Relaxed structures from a DFT study of Hf in place of Al at the 180° domain wall on (21-30) in wurtzite AlN

They can include metastable forms and reference structures, such as a clean host or a free molecule. Learned potentials proposed many of the starting structures, and made any amorphous part.

The defect with the wall at one place (Al161HfN162, charge +1), relaxed in r2SCAN+rVV10:
324
Lattice="14.9181 0 0 0 8.2116 0 -0.0002 2.931 27.5021" pbc="T T T"
N 2.638 0.239 0.378
N 7.607 0.24 0.377
N 12.581 0.241 0.384
Al 4.553 0.252 0.387
Al 9.522 0.252 0.389
Al 14.495 0.252 0.398
N 0.151 1.982 0.721
Al 2.066 1.969 0.725
N 5.122 1.984 0.716
Al 7.037 1.97 0.723
N 10.093 1.983 0.719
Al 12.007 1.971 0.728
N 2.633 5.526 1.399
Al 4.554 5.529 1.41
N 7.604 5.527 1.399
Al 9.524 5.529 1.411
N 12.578 5.528 1.403
Al 14.497 5.529 1.415
N 0.165 7.277 1.718
Al 2.051 7.271 1.709
N 5.136 7.278 1.713
Al 7.022 7.272 1.708
N 10.107 7.278 1.714
Al 11.993 7.272 1.711
N 2.648 2.589 2.392
Al 4.538 2.587 2.389
N 7.619 2.589 2.391
Al 9.509 2.587 2.39
N 12.592 2.59 2.393
Al 14.483 2.588 2.392
N 0.162 4.34 2.731
Al 2.053 4.345 2.725
N 5.134 4.34 2.729
Al 7.025 4.345 2.725
N 10.106 4.34 2.73
Al 11.997 4.346 2.727
N 2.644 7.866 3.403
Al 4.54 7.868 3.409
N 7.615 7.866 3.403
Al 9.511 7.868 3.41
N 12.588 7.867 3.404
Al 14.485 7.868 3.412
N 0.157 1.414 3.744
Al 2.055 1.411 3.746
N 5.13 1.414 3.744
Al 7.027 1.412 3.746
N 10.102 1.414 3.744
Al 11.999 1.412 3.747
N 2.644 4.93 4.419
Al 4.54 4.929 4.423
N 7.616 4.93 4.419
Al 9.512 4.929 4.424
N 12.589 4.93 4.42
Al 14.486 4.929 4.424
N 0.158 6.689 4.755
Al 2.057 6.689 4.755
N 5.13 6.689 4.756
Al 7.028 6.69 4.755
N 10.102 6.689 4.756
Al 12.001 6.69 4.755
N 2.644 1.999 5.438
Al 4.543 1.998 5.438
N 7.616 1.999 5.438
Al 9.514 1.998 5.438
N 12.589 1.999 5.438
Al 14.488 1.998 5.438
N 0.158 3.758 5.773
Al 2.054 3.758 5.769
N 5.13 3.758 5.774
Al 7.026 3.759 5.769
N 10.102 3.758 5.774
Al 11.999 3.759 5.769
N 2.644 7.274 6.449
Al 4.541 7.277 6.447
N 7.616 7.274 6.449
Al 9.513 7.277 6.447
N 12.589 7.275 6.448
Al 14.486 7.277 6.445
N 0.157 0.821 6.789
Al 2.053 0.82 6.783
N 5.129 0.822 6.791
Al 7.025 0.82 6.784
N 10.101 0.822 6.79
Al 11.998 0.82 6.783
N 2.649 4.347 7.463
Al 4.539 4.343 7.468
N 7.619 4.348 7.464
Al 9.51 4.343 7.467
N 12.593 4.348 7.463
Al 14.484 4.343 7.465
N 0.162 6.098 7.797
Al 2.052 6.1 7.802
N 5.133 6.099 7.802
Al 7.023 6.101 7.803
N 10.105 6.099 7.801
Al 11.995 6.101 7.801
N 2.651 1.409 8.48
Al 4.537 1.416 8.486
N 7.621 1.41 8.481
Al 9.507 1.416 8.484
N 12.595 1.411 8.479
Al 14.482 1.416 8.482
N 0.149 3.16 8.789
Al 2.068 3.158 8.78
N 5.118 3.162 8.796
Al 7.038 3.159 8.783
N 10.09 3.161 8.793
Al 12.01 3.159 8.78
N 2.637 6.704 9.475
Al 4.553 6.718 9.47
N 7.606 6.705 9.476
Al 9.521 6.718 9.467
N 12.58 6.708 9.47
Al 14.495 6.72 9.46
N 0.152 8.447 9.811
Al 2.067 8.435 9.804
N 5.122 8.449 9.818
Al 7.037 8.437 9.807
N 10.094 8.448 9.815
Al 12.007 8.437 9.802
Al 0.25 3.769 10.558
N 2.164 3.758 10.565
Al 5.223 3.77 10.568
N 7.136 3.758 10.567
Al 10.193 3.771 10.564
N 12.108 3.759 10.563
Al 2.74 5.487 10.899
N 4.653 5.502 10.907
Al 7.708 5.489 10.902
N 9.622 5.501 10.902
Al 12.68 5.49 10.893
N 14.596 5.5 10.889
Al 0.248 9.047 11.582
N 2.168 9.044 11.588
Al 5.223 9.048 11.592
N 7.141 9.045 11.589
Al 10.192 9.048 11.588
N 12.113 9.046 11.584
Al 2.754 2.578 11.885
N 4.639 2.586 11.906
Al 7.725 2.579 11.887
N 9.611 2.586 11.901
Al 12.696 2.579 11.88
N 14.583 2.583 11.892
Al 0.268 6.107 12.541
N 2.158 6.107 12.577
Al 5.241 6.107 12.569
N 7.129 6.108 12.581
Al 10.208 6.107 12.563
N 12.098 6.109 12.568
Al 2.754 7.863 12.904
N 4.643 7.86 12.924
Al 7.723 7.864 12.908
N 9.614 7.86 12.918
Al 12.693 7.862 12.897
N 14.587 7.853 12.909
Al 0.264 3.173 13.572
N 2.161 3.173 13.593
Al 5.241 3.175 13.592
N 7.135 3.173 13.593
Al 10.208 3.175 13.587
N 12.107 3.174 13.587
Al 2.757 4.93 13.919
N 4.652 4.934 13.938
Al 7.724 4.93 13.926
N 9.62 4.933 13.928
Al 12.689 4.933 13.908
N 14.589 4.935 13.895
Al 0.267 8.441 14.586
N 2.163 8.445 14.612
Al 5.242 8.449 14.609
N 7.136 8.449 14.613
Al 10.208 8.45 14.602
N 12.107 8.446 14.602
Al 2.758 1.995 14.933
Al 7.724 1.998 14.939
N 9.622 1.998 14.943
Al 12.688 1.992 14.925
N 14.59 1.98 14.919
N 4.653 1.998 14.952
Al 0.27 5.536 15.549
N 2.162 5.518 15.626
Al 5.255 5.52 15.62
N 7.149 5.517 15.63
Al 10.2 5.525 15.61
N 12.097 5.529 15.606
Al 2.761 7.28 15.96
N 4.655 7.276 15.973
Al 7.728 7.28 15.961
N 9.623 7.281 15.964
Al 12.688 7.283 15.953
N 14.595 7.278 15.97
Al 0.272 2.553 16.584
N 2.164 2.587 16.64
Al 5.257 2.582 16.639
N 7.151 2.586 16.644
Al 10.2 2.576 16.633
N 12.097 2.572 16.63
N 14.547 4.309 16.839
Al 2.794 4.336 16.946
Al 12.64 4.332 16.923
N 4.671 4.344 16.981
Al 7.74 4.346 16.982
N 9.649 4.348 16.986
Al 0.27 7.926 17.635
N 12.102 7.876 17.649
N 2.163 7.868 17.664
Al 5.257 7.866 17.658
N 7.151 7.862 17.664
Al 10.203 7.869 17.651
Al 2.767 9.631 17.998
N 4.66 9.626 18.001
Al 7.731 9.624 18
N 9.625 9.625 18
Al 12.685 9.634 17.994
N 14.594 9.668 17.997
Hf 0.188 4.933 18.676
N 2.23 4.931 18.677
Al 5.256 4.931 18.678
N 7.153 4.93 18.678
Al 10.233 4.93 18.678
N 12.192 4.93 18.677
Al 2.794 6.726 19.025
N 4.671 6.696 19.019
Al 7.741 6.689 19.018
N 9.651 6.688 19.018
Al 12.641 6.745 19.031
N 14.551 6.84 19.048
Al 0.269 10.157 19.725
N 2.163 10.208 19.697
Al 5.258 10.206 19.698
N 7.152 10.211 19.696
Al 10.201 10.198 19.698
N 12.101 10.19 19.698
N 4.67 3.755 20.036
Al 7.741 3.76 20.035
N 9.65 3.761 20.032
Al 2.793 3.736 20.064
Al 12.641 3.724 20.082
N 14.548 3.67 20.15
N 2.164 7.275 20.712
Al 5.257 7.277 20.719
N 7.151 7.275 20.71
Al 10.2 7.278 20.73
N 12.098 7.278 20.732
Al 0.272 7.31 20.772
N 4.658 9.036 21.05
Al 2.765 9.037 21.065
Al 7.728 9.037 21.059
N 9.623 9.038 21.058
Al 12.687 9.035 21.076
N 14.588 9.038 21.09
N 2.162 4.34 21.729
Al 5.255 4.343 21.737
N 7.15 4.342 21.726
Al 10.2 4.344 21.748
Al 0.27 4.328 21.808
N 12.097 4.343 21.751
Al 2.762 6.101 22.078
N 4.656 6.101 22.063
Al 7.728 6.103 22.077
N 9.622 6.103 22.075
Al 12.687 6.101 22.086
N 14.593 6.094 22.071
N 2.164 9.623 22.749
N 7.137 9.621 22.748
Al 0.265 9.626 22.784
Al 5.241 9.621 22.755
Al 10.205 9.622 22.761
N 12.105 9.624 22.758
Al 2.761 3.168 23.097
N 4.653 3.172 23.081
Al 7.726 3.169 23.09
N 9.62 3.17 23.09
Al 12.69 3.168 23.111
N 14.588 3.165 23.127
Al 0.264 6.688 23.782
N 2.161 6.684 23.759
Al 5.239 6.689 23.767
N 7.135 6.686 23.761
Al 10.208 6.689 23.774
N 12.108 6.686 23.769
Al 2.754 8.443 24.107
N 4.648 8.446 24.1
Al 7.725 8.444 24.105
N 9.621 8.446 24.106
Al 12.694 8.444 24.114
N 14.592 8.442 24.114
Al 0.267 3.754 24.818
N 2.158 3.759 24.778
Al 5.24 3.756 24.789
N 7.129 3.76 24.775
Al 10.206 3.755 24.795
N 12.098 3.76 24.789
Al 2.755 5.513 25.129
N 4.643 5.512 25.113
Al 7.725 5.513 25.126
N 9.615 5.512 25.118
Al 12.695 5.513 25.135
N 14.587 5.511 25.123
Al 0.267 9.038 25.819
N 2.153 9.032 25.793
Al 5.24 9.04 25.807
N 7.125 9.033 25.792
Al 10.21 9.04 25.811
N 12.097 9.034 25.799
Al 2.738 10.781 26.107
N 4.656 10.786 26.106
Al 7.707 10.783 26.105
N 9.626 10.785 26.11
Al 12.679 10.782 26.115
N 14.6 10.781 26.122
Al 0.25 6.131 26.8
N 2.165 6.117 26.79
Al 5.224 6.13 26.791
N 7.138 6.117 26.789
Al 10.194 6.13 26.795
N 12.109 6.118 26.795
Al 2.738 7.848 27.129
Al 7.708 7.849 27.128
Al 12.68 7.849 27.134
N 4.651 7.861 27.128
N 9.622 7.86 27.131
N 14.595 7.859 27.135

The defect with the wall at one place (Al161HfN162, charge +1), relaxed in r2SCAN+rVV10:
324
Lattice="14.9181 0 0 0 8.2116 0 -0.0002 2.931 27.5021" pbc="T T T"
N 2.648 0.24 0.368
N 7.619 0.24 0.373
N 12.592 0.239 0.371
Al 4.563 0.252 0.369
Al 9.532 0.251 0.373
Al 14.506 0.25 0.363
N 0.16 1.981 0.694
Al 2.076 1.971 0.698
N 5.134 1.982 0.708
Al 7.048 1.97 0.708
N 10.103 1.983 0.713
Al 12.016 1.968 0.704
N 2.643 5.527 1.389
Al 4.564 5.529 1.393
N 7.614 5.526 1.395
Al 9.533 5.529 1.398
N 12.588 5.525 1.394
Al 14.508 5.528 1.388
N 0.173 7.276 1.697
Al 2.06 7.271 1.685
N 5.144 7.278 1.706
Al 7.031 7.272 1.693
N 10.117 7.279 1.711
Al 12.002 7.27 1.69
Al 14.487 2.588 2.346
N 2.658 2.591 2.373
Al 4.548 2.588 2.368
N 7.626 2.589 2.387
Al 9.515 2.588 2.375
N 12.598 2.588 2.382
N 0.169 4.334 2.714
Al 2.063 4.343 2.702
N 5.142 4.341 2.723
Al 7.033 4.346 2.713
N 10.112 4.341 2.729
Al 12.001 4.344 2.709
N 2.649 7.866 3.392
Al 4.548 7.868 3.392
N 7.62 7.866 3.399
Al 9.514 7.868 3.397
N 12.594 7.865 3.398
Al 14.491 7.865 3.377
N 0.166 1.416 3.701
Al 2.067 1.414 3.713
N 5.136 1.414 3.734
Al 7.031 1.411 3.731
N 10.104 1.416 3.743
Al 11.998 1.411 3.724
N 2.649 4.927 4.408
Al 4.547 4.93 4.407
N 7.62 4.93 4.418
Al 9.513 4.93 4.415
N 12.593 4.926 4.418
Al 14.488 4.922 4.391
N 0.165 6.673 4.724
Al 2.068 6.684 4.73
N 5.134 6.691 4.748
Al 7.031 6.691 4.744
Al 11.997 6.688 4.738
N 10.102 6.691 4.758
N 2.658 2.01 5.411
Al 4.556 2.006 5.415
N 7.606 1.998 5.435
Al 9.5 2.002 5.426
N 12.593 1.999 5.432
Al 14.486 2.017 5.355
N 0.16 3.759 5.775
Al 2.068 3.764 5.758
N 5.132 3.763 5.769
Al 7.027 3.761 5.766
N 10.1 3.758 5.778
Al 11.994 3.761 5.766
Al 14.484 7.246 6.39
N 2.659 7.265 6.435
Al 4.556 7.269 6.439
N 7.604 7.279 6.449
Al 9.498 7.274 6.444
N 12.591 7.28 6.446
N 0.208 0.79 6.645
Al 2.116 0.813 6.729
N 5.107 0.83 6.792
Al 7.016 0.827 6.788
N 10.084 0.825 6.786
Al 11.961 0.817 6.751
Al 14.485 4.406 7.441
N 7.604 4.343 7.469
Al 9.497 4.347 7.464
N 12.592 4.349 7.469
N 2.654 4.357 7.454
Al 4.553 4.35 7.457
N 0.162 6.149 7.802
Al 2.071 6.115 7.8
N 5.131 6.106 7.806
Al 7.025 6.105 7.805
N 10.095 6.107 7.807
Al 11.988 6.112 7.804
N 2.565 1.411 8.483
Al 4.522 1.411 8.483
N 7.602 1.411 8.484
Al 9.499 1.412 8.484
N 12.525 1.412 8.483
Hf 14.566 1.414 8.482
Al 2.116 3.226 8.837
N 5.105 3.169 8.824
Al 7.014 3.17 8.824
N 10.084 3.177 8.825
Al 11.961 3.207 8.831
N 0.205 3.32 8.854
Al 14.486 6.638 9.531
N 2.655 6.671 9.503
Al 4.555 6.68 9.504
N 7.603 6.692 9.502
Al 9.496 6.687 9.503
N 12.592 6.689 9.503
N 10.085 8.448 9.842
N 5.105 8.454 9.838
Al 7.014 8.453 9.841
Al 2.115 8.417 9.887
Al 11.962 8.429 9.87
N 0.207 8.363 9.955
N 2.658 3.759 10.538
Al 4.556 3.759 10.535
N 7.604 3.756 10.516
Al 9.498 3.758 10.525
N 12.591 3.756 10.518
Al 14.483 3.79 10.578
N 0.168 5.519 10.896
Al 2.069 5.516 10.882
N 5.132 5.519 10.864
Al 7.027 5.519 10.865
N 10.097 5.517 10.856
Al 11.99 5.518 10.871
N 7.606 9.035 11.532
Al 9.5 9.035 11.543
N 12.593 9.032 11.535
N 2.659 9.035 11.557
Al 4.556 9.037 11.554
Al 14.486 9.021 11.614
N 0.162 2.575 11.878
Al 2.068 2.582 11.892
N 5.133 2.584 11.881
Al 7.028 2.584 11.883
N 10.099 2.583 11.869
Al 11.993 2.582 11.884
N 2.65 6.105 12.564
Al 4.551 6.103 12.567
N 7.618 6.102 12.553
Al 9.514 6.103 12.562
N 12.591 6.104 12.555
Al 14.491 6.107 12.59
N 0.167 7.858 12.933
Al 2.066 7.861 12.917
N 5.136 7.862 12.896
Al 7.03 7.862 12.896
N 10.102 7.865 12.887
Al 11.994 7.861 12.903
N 2.648 3.167 13.576
Al 4.548 3.171 13.58
N 7.621 3.167 13.567
Al 9.516 3.17 13.573
N 12.594 3.165 13.566
Al 14.492 3.169 13.588
N 0.163 4.923 13.92
Al 2.061 4.925 13.921
N 5.135 4.927 13.912
Al 7.031 4.925 13.911
N 10.107 4.928 13.906
Al 12.001 4.924 13.913
Al 4.549 8.448 14.601
Al 9.516 8.448 14.595
Al 14.489 8.447 14.624
N 2.658 8.453 14.595
N 7.627 8.453 14.581
N 12.598 8.452 14.584
N 0.168 1.992 14.93
Al 2.06 1.994 14.942
N 5.141 1.993 14.924
Al 7.031 1.994 14.932
N 10.112 1.993 14.919
Al 12.001 1.994 14.935
N 2.659 5.515 15.605
Al 4.546 5.522 15.617
N 7.63 5.514 15.598
Al 9.516 5.521 15.613
N 12.603 5.514 15.599
Al 14.489 5.52 15.625
N 0.156 7.263 15.929
Al 2.077 7.263 15.921
N 5.13 7.266 15.916
Al 7.049 7.264 15.911
N 10.099 7.267 15.912
Al 12.017 7.262 15.914
N 2.647 2.6 16.601
Al 4.562 2.611 16.602
N 7.618 2.598 16.595
Al 9.532 2.612 16.598
N 12.59 2.598 16.596
Al 14.505 2.612 16.606
N 0.161 4.34 16.941
Al 2.075 4.33 16.94
N 5.134 4.341 16.937
Al 7.047 4.33 16.934
N 10.105 4.342 16.933
Al 12.018 4.329 16.936
Al 0.261 7.875 17.706
N 2.175 7.865 17.693
Al 5.234 7.875 17.697
N 7.149 7.864 17.685
Al 10.203 7.876 17.695
N 12.118 7.863 17.686
Al 2.748 9.595 18.036
N 4.663 9.607 18.027
Al 7.719 9.594 18.032
N 9.634 9.608 18.024
Al 12.689 9.593 18.033
N 14.604 9.606 18.029
Al 0.258 4.942 18.723
N 2.178 4.94 18.711
Al 5.232 4.941 18.72
N 7.152 4.939 18.707
Al 10.202 4.941 18.718
N 12.122 4.938 18.707
Al 2.763 6.684 19.02
N 4.649 6.69 19.022
Al 7.734 6.684 19.016
N 9.62 6.69 19.021
Al 12.705 6.684 19.017
N 14.591 6.689 19.026
Al 0.273 10.212 19.7
N 2.163 10.214 19.702
Al 5.247 10.211 19.698
N 7.137 10.213 19.7
Al 10.218 10.211 19.697
N 12.108 10.213 19.7
Al 2.759 3.758 20.035
N 4.65 3.753 20.038
Al 7.731 3.758 20.033
N 9.622 3.753 20.037
Al 12.702 3.757 20.033
N 14.593 3.752 20.039
Al 0.271 7.28 20.72
N 2.167 7.279 20.712
Al 5.245 7.28 20.718
N 7.141 7.278 20.711
Al 10.216 7.28 20.717
N 12.112 7.278 20.711
Al 2.756 9.036 21.055
N 4.654 9.038 21.052
Al 7.729 9.036 21.054
N 9.626 9.038 21.052
Al 12.701 9.035 21.054
N 14.598 9.037 21.052
Al 0.27 4.341 21.732
N 2.166 4.343 21.728
Al 5.244 4.342 21.732
N 7.14 4.342 21.727
Al 10.215 4.341 21.731
N 12.111 4.342 21.727
Al 2.755 6.102 22.063
N 4.654 6.101 22.063
Al 7.727 6.102 22.063
N 9.626 6.101 22.064
Al 12.699 6.102 22.063
N 14.598 6.101 22.063
Al 0.268 9.622 22.745
N 2.167 9.623 22.746
Al 5.241 9.622 22.746
N 7.14 9.623 22.746
Al 10.213 9.622 22.746
N 12.112 9.623 22.745
Al 2.757 3.171 23.077
N 4.653 3.17 23.081
Al 7.729 3.171 23.077
N 9.625 3.17 23.082
Al 12.701 3.171 23.077
N 14.597 3.17 23.081
Al 0.269 6.689 23.753
N 2.167 6.687 23.756
Al 5.243 6.689 23.754
N 7.14 6.686 23.757
Al 10.214 6.689 23.755
N 12.111 6.686 23.757
Al 2.758 8.444 24.09
N 4.654 8.446 24.098
Al 7.73 8.444 24.091
N 9.626 8.446 24.099
Al 12.702 8.443 24.091
N 14.598 8.445 24.097
Al 0.271 3.755 24.773
N 2.163 3.76 24.771
Al 5.246 3.755 24.775
N 7.136 3.76 24.772
Al 10.216 3.755 24.776
N 12.107 3.76 24.771
Al 2.761 5.513 25.108
N 4.651 5.511 25.108
Al 7.732 5.513 25.111
N 9.622 5.511 25.11
Al 12.703 5.512 25.11
N 14.594 5.511 25.105
Al 0.274 9.04 25.79
N 2.16 9.034 25.786
Al 5.249 9.04 25.792
N 7.135 9.034 25.788
Al 10.219 9.04 25.794
N 12.105 9.033 25.787
Al 2.746 10.783 26.087
N 4.665 10.785 26.1
Al 7.717 10.783 26.091
N 9.637 10.786 26.103
Al 12.687 10.781 26.088
N 14.607 10.784 26.096
Al 0.261 6.132 26.767
N 2.176 6.12 26.778
Al 5.234 6.13 26.775
N 7.149 6.117 26.784
Al 10.203 6.13 26.777
N 12.118 6.116 26.783
Al 2.748 7.849 27.109
Al 7.719 7.849 27.114
Al 12.689 7.847 27.111
N 4.662 7.86 27.122
N 9.634 7.861 27.126
N 14.604 7.859 27.119

The defect with the wall at one place (Al161HfN162, charge +1), relaxed in r2SCAN+rVV10:
324
Lattice="14.9181 0 0 0 8.2116 0 -0.0002 2.931 27.5021" pbc="T T T"
N 2.641 0.24 0.374
N 7.612 0.24 0.374
N 12.586 0.241 0.375
Al 4.555 0.252 0.379
Al 9.526 0.252 0.379
Al 14.5 0.252 0.38
N 0.154 1.982 0.713
Al 2.069 1.97 0.715
N 5.126 1.983 0.713
Al 7.041 1.97 0.715
N 10.098 1.982 0.714
Al 12.013 1.97 0.716
N 2.638 5.527 1.395
Al 4.557 5.529 1.402
N 7.609 5.527 1.395
Al 9.529 5.529 1.402
N 12.582 5.527 1.396
Al 14.502 5.529 1.401
N 0.168 7.278 1.708
Al 2.054 7.272 1.698
N 5.14 7.278 1.709
Al 7.026 7.272 1.699
N 10.112 7.278 1.709
Al 11.998 7.272 1.699
N 2.652 2.589 2.387
Al 4.542 2.587 2.381
N 7.623 2.589 2.388
Al 9.513 2.587 2.381
N 12.596 2.59 2.388
Al 14.487 2.587 2.379
N 0.166 4.34 2.722
Al 2.057 4.345 2.715
N 5.138 4.34 2.725
Al 7.029 4.345 2.716
N 10.11 4.34 2.725
Al 12.001 4.346 2.715
N 2.647 7.866 3.399
Al 4.543 7.868 3.401
N 7.619 7.866 3.399
Al 9.515 7.868 3.4
N 12.592 7.866 3.399
Al 14.489 7.867 3.398
N 0.162 1.413 3.737
Al 2.059 1.411 3.736
N 5.134 1.414 3.74
Al 7.031 1.411 3.736
N 10.106 1.414 3.74
Al 12.003 1.411 3.736
N 2.649 4.93 4.414
Al 4.545 4.929 4.415
N 7.62 4.93 4.415
Al 9.516 4.93 4.413
N 12.593 4.931 4.414
Al 14.49 4.93 4.407
N 0.162 6.688 4.749
Al 2.061 6.689 4.745
Al 7.032 6.69 4.746
Al 12.005 6.69 4.745
N 5.134 6.689 4.753
N 10.107 6.689 4.751
N 2.648 1.998 5.433
Al 4.547 1.998 5.429
N 7.62 1.999 5.433
Al 9.518 1.998 5.428
N 12.593 1.999 5.434
Al 14.492 1.997 5.423
N 0.163 3.757 5.757
Al 2.06 3.758 5.756
N 5.135 3.758 5.77
Al 7.03 3.758 5.76
N 10.105 3.758 5.768
Al 12 3.758 5.756
N 2.647 7.273 6.446
Al 4.545 7.276 6.44
N 7.619 7.274 6.445
Al 9.515 7.277 6.437
N 12.593 7.274 6.446
Al 14.491 7.275 6.434
N 0.161 0.82 6.781
Al 2.059 0.819 6.772
N 5.133 0.822 6.788
Al 7.028 0.82 6.774
N 10.105 0.822 6.786
Al 12.001 0.82 6.774
Al 14.486 4.342 7.437
N 2.658 4.348 7.455
Al 4.548 4.343 7.46
N 7.621 4.348 7.458
Al 9.51 4.344 7.455
N 12.595 4.348 7.455
N 0.166 6.092 7.792
Al 2.059 6.098 7.794
N 5.137 6.1 7.8
Al 7.026 6.101 7.795
N 10.106 6.099 7.797
Al 11.995 6.1 7.791
N 2.661 1.408 8.475
Al 4.549 1.416 8.481
N 7.621 1.409 8.475
Al 9.505 1.415 8.473
N 12.597 1.413 8.48
Al 14.483 1.414 8.466
N 0.161 3.161 8.755
Al 2.082 3.156 8.763
N 5.125 3.165 8.797
Al 7.047 3.159 8.776
N 10.084 3.161 8.786
Al 12.001 3.162 8.765
Al 14.491 6.711 9.447
N 2.645 6.697 9.475
Al 4.563 6.716 9.468
N 7.605 6.703 9.473
Al 9.518 6.718 9.46
N 12.581 6.706 9.468
N 0.165 8.43 9.784
Al 2.082 8.429 9.789
N 5.128 8.449 9.821
Al 7.045 8.437 9.802
N 10.087 8.448 9.809
Al 11.997 8.434 9.793
Al 0.248 3.793 10.492
N 12.093 3.775 10.549
N 2.157 3.76 10.563
Al 5.245 3.774 10.566
N 7.155 3.757 10.566
Al 10.18 3.778 10.553
Al 2.749 5.489 10.902
N 4.66 5.501 10.913
Al 7.713 5.493 10.903
N 9.626 5.51 10.903
Al 12.666 5.5 10.898
N 14.591 5.506 10.911
Al 0.247 9.017 11.537
N 2.162 9.047 11.584
Al 5.244 9.046 11.594
N 7.16 9.046 11.588
Al 10.177 9.039 11.586
N 12.096 9.034 11.581
N 14.53 2.549 11.751
Al 12.638 2.568 11.835
Al 2.791 2.57 11.852
N 4.659 2.586 11.901
Al 7.74 2.582 11.896
N 9.636 2.591 11.909
Al 0.268 6.169 12.55
N 2.154 6.113 12.582
Al 5.255 6.11 12.575
N 7.142 6.107 12.585
Al 10.2 6.112 12.569
N 12.092 6.123 12.573
Al 2.762 7.874 12.912
N 4.65 7.864 12.924
Al 7.728 7.866 12.917
N 9.615 7.862 12.925
Al 12.679 7.877 12.914
N 14.581 7.904 12.921
Hf 0.184 3.177 13.592
N 2.225 3.174 13.593
Al 5.252 3.176 13.601
N 7.148 3.173 13.596
Al 10.232 3.175 13.601
N 12.189 3.173 13.596
N 4.666 4.939 13.938
Al 7.736 4.93 13.939
N 9.646 4.931 13.938
Al 2.788 4.966 13.945
Al 12.636 4.986 13.952
N 14.547 5.082 13.967
Al 0.267 8.399 14.647
N 2.159 8.448 14.616
Al 5.255 8.446 14.62
Al 10.198 8.439 14.622
N 12.096 8.431 14.621
N 7.147 8.451 14.617
Al 2.787 1.978 14.98
N 4.666 1.996 14.955
Al 7.735 2.001 14.953
N 9.646 2.003 14.952
Al 12.636 1.967 15
N 14.546 1.913 15.066
N 2.161 5.517 15.632
Al 5.253 5.518 15.639
N 7.147 5.517 15.631
Al 10.197 5.519 15.649
N 12.094 5.52 15.652
Al 0.269 5.551 15.691
Al 2.761 7.279 15.984
N 4.654 7.277 15.97
Al 7.725 7.279 15.98
N 9.62 7.279 15.979
Al 12.683 7.277 15.996
N 14.585 7.279 16.01
N 2.16 2.58 16.649
N 7.147 2.583 16.646
Al 0.268 2.571 16.727
Al 5.253 2.584 16.657
Al 10.198 2.586 16.668
N 12.095 2.584 16.672
Al 2.759 4.343 16.997
N 4.653 4.343 16.983
Al 7.725 4.345 16.997
N 9.62 4.345 16.995
Al 12.685 4.343 17.006
N 14.591 4.336 16.991
Al 0.264 7.867 17.701
N 2.162 7.864 17.668
Al 5.241 7.862 17.673
N 7.135 7.862 17.667
Al 10.204 7.863 17.68
N 12.103 7.865 17.678
Al 2.758 9.62 18.02
N 4.651 9.624 18.002
Al 7.723 9.621 18.013
N 9.618 9.621 18.011
Al 12.687 9.62 18.033
N 14.587 9.617 18.046
Al 0.263 4.929 18.703
N 2.16 4.928 18.679
Al 5.238 4.93 18.688
N 7.133 4.93 18.681
Al 10.207 4.931 18.695
N 12.107 4.93 18.689
Al 2.751 6.688 19.03
N 4.647 6.689 19.019
Al 7.722 6.689 19.029
N 9.619 6.689 19.025
Al 12.692 6.689 19.037
N 14.591 6.685 19.032
Al 0.264 10.208 19.733
N 2.161 10.209 19.701
Al 5.237 10.209 19.706
N 7.133 10.209 19.698
Al 10.204 10.209 19.712
N 12.102 10.21 19.712
Al 2.751 3.757 20.044
N 4.647 3.757 20.034
Al 7.721 3.757 20.043
N 9.618 3.757 20.039
N 14.591 3.756 20.044
Al 12.692 3.757 20.051
Al 0.262 7.274 20.731
N 2.16 7.276 20.715
Al 5.236 7.276 20.72
N 7.132 7.276 20.714
Al 10.206 7.276 20.724
N 12.104 7.277 20.721
Al 2.751 9.034 21.062
N 4.647 9.035 21.052
Al 7.72 9.035 21.059
N 9.617 9.035 21.057
Al 12.692 9.034 21.069
N 14.59 9.031 21.068
Al 0.262 4.343 21.742
N 2.159 4.344 21.729
Al 5.235 4.343 21.734
N 7.132 4.343 21.728
Al 10.206 4.343 21.738
N 12.104 4.344 21.734
Al 2.749 6.102 22.074
N 4.646 6.102 22.066
Al 7.721 6.102 22.073
N 9.618 6.101 22.07
Al 12.692 6.102 22.079
N 14.59 6.1 22.074
N 2.16 9.622 22.749
N 7.132 9.622 22.747
Al 0.261 9.621 22.762
Al 5.234 9.622 22.752
Al 10.205 9.622 22.756
N 12.103 9.623 22.754
Al 2.75 3.171 23.085
N 4.646 3.171 23.081
Al 7.722 3.171 23.084
N 9.618 3.171 23.084
Al 12.694 3.17 23.089
N 14.591 3.17 23.087
Al 0.262 6.689 23.768
N 2.16 6.687 23.761
Al 5.235 6.689 23.763
N 7.132 6.686 23.76
Al 10.207 6.689 23.765
N 12.104 6.687 23.765
Al 2.751 8.444 24.101
N 4.647 8.446 24.1
Al 7.722 8.444 24.1
N 9.618 8.446 24.103
Al 12.695 8.444 24.104
N 14.591 8.445 24.107
Al 0.264 3.755 24.786
N 2.155 3.76 24.774
Al 5.237 3.755 24.782
N 7.128 3.76 24.773
Al 10.209 3.755 24.784
N 12.1 3.76 24.776
Al 2.753 5.513 25.12
N 4.642 5.511 25.112
Al 7.724 5.513 25.12
N 9.614 5.511 25.114
Al 12.697 5.513 25.123
N 14.587 5.51 25.115
Al 0.268 9.04 25.804
N 2.154 9.034 25.791
Al 5.24 9.04 25.8
N 7.126 9.034 25.791
Al 10.212 9.04 25.802
N 12.098 9.034 25.794
Al 2.737 10.783 26.098
N 4.657 10.786 26.103
Al 7.709 10.783 26.098
N 9.628 10.785 26.105
Al 12.681 10.783 26.1
N 14.602 10.785 26.105
Al 0.253 6.13 26.786
N 2.168 6.118 26.787
Al 5.225 6.13 26.784
N 7.14 6.118 26.787
Al 10.197 6.13 26.786
N 12.112 6.118 26.789
Al 2.74 7.849 27.121
Al 7.711 7.849 27.121
Al 12.684 7.849 27.122
N 4.654 7.86 27.125
N 9.625 7.86 27.126
N 14.598 7.859 27.126
